Relaxed structures: BaMn2C2

Films of BaMn2C2 were cut with (100) or (101) faces. Each has the bulk's composition, and bare surfaces. Indices refer to the conventional cell of the ordered crystal (I4/mmm). The in-plane lattice was held at the bulk's, and all atoms relaxed.

The (100) surface of BaMn2C2 (I4/mmm), 8.9 Å film, spin-polarized, relaxed in PBEsol (Quantum ESPRESSO):
25
Lattice="11.1881 0 0 0 3.5615 0 0 0 20.1248" pbc="T T F"
Ba 5.594 1.781 6.235
Mn 2.841 0 6.647
Mn 8.347 0 6.647
C 2.286 1.781 6.614
C 8.902 1.781 6.614
Ba 0 0 8.01
C 3.6 0 8.382
C 7.588 0 8.382
Mn 2.93 1.781 8.355
Mn 8.258 1.781 8.355
Mn 2.722 0 10.062
Mn 8.466 0 10.062
C 2.02 1.781 10.062
Ba 5.594 1.781 10.062
C 9.168 1.781 10.062
C 3.6 0 11.742
C 7.588 0 11.742
Mn 2.93 1.781 11.769
Mn 8.258 1.781 11.769
Ba 0 0 12.115
Mn 2.841 0 13.477
Mn 8.347 0 13.477
C 2.286 1.781 13.511
C 8.902 1.781 13.511
Ba 5.594 1.781 13.89

The (101) surface of BaMn2C2 (I4/mmm), 10.2 Å film, spin-polarized, relaxed in PBEsol (Quantum ESPRESSO):
15
Lattice="3.5615 0 0 -1.7807 5.8706 0 0 0 21.9189" pbc="T T F"
C 0 4.471 6.673
Mn 1.781 3.933 6.845
Ba 0 1.079 7.346
Mn 0 4.231 8.518
C 1.781 3.574 8.717
C 0 5.57 9.892
Mn 1.781 4.895 10.111
Ba 0 2.176 10.959
Mn 0 5.327 11.808
C 1.781 4.653 12.027
C 1.781 0.778 13.202
Mn 0 0.121 13.401
Ba 0 3.273 14.573
Mn 1.781 0.419 15.074
C 1.781 5.751 15.246
